Relaxed point defects in AgInSe2 (R-3m)

Each is one defect in a periodic cell, named by the atoms that it adds and removes. Nearby atoms may have rearranged, and its site needn't be the most stable one. Unless it was free, the lattice is the bulk crystal's, which may come from another functional.

One In vacancy (Ag12In11Se24), relaxed in r2SCAN+rVV10:
47
Lattice="-7.8889 2.2773 -6.5771 -1.9722 -7.9707 -6.5771 9.8612 -21.6348 13.1542" pbc="T T T"
In -7.894 -6.824 -9.866
Se -5.943 -12.562 -8.321
Se -5.968 -5.681 -8.286
Se -7.904 -2.328 -8.286
Ag -3.959 -11.364 -6.571
Ag -5.904 -7.995 -6.571
Se -3.911 -13.486 -5.003
Se -5.828 -3.365 -4.981
Se -1.958 -10.197 -4.868
Se -3.893 -6.845 -4.868
In -2.014 -19.285 -3.289
In -2.007 -12.555 -3.297
In -3.973 -9.126 -3.301
In -1.968 -5.701 -3.289
In -3.944 -2.277 -3.289
Se -0.012 -18.211 -1.693
Se -1.875 -14.747 -1.681
Se -0.045 -11.392 -1.744
Se -2.021 -7.999 -1.692
Se -2.061 -1.19 -1.596
Ag 0.025 -20.482 0.045
Ag 2.003 -17.117 0.043
Ag -0.025 -13.679 -0.045
Ag -1.989 -10.203 0.043
Ag -0.073 -6.874 0.031
Se 0.171 -9.169 1.575
Se 2.021 -26.161 1.692
Se 1.875 -19.413 1.681
Se 0.012 -15.949 1.693
Se 1.9 -12.567 1.713
In 3.973 -25.035 3.301
In 2.007 -21.605 3.297
In 2.014 -14.875 3.289
In 1.929 -7.986 3.28
Se 5.989 -23.87 4.864
Se 3.945 -13.678 4.884
Se 3.911 -20.674 5.003
Se 1.801 -17.02 5.003
Ag 2.045 -19.315 6.546
Ag 5.886 -19.32 6.534
Ag 3.961 -15.986 6.534
Ag 5.904 -26.165 6.571
Ag 3.959 -22.796 6.571
Se 7.934 -25.046 8.321
Se 5.943 -21.598 8.321
Se 5.916 -14.788 8.27
In 7.932 -20.481 9.874
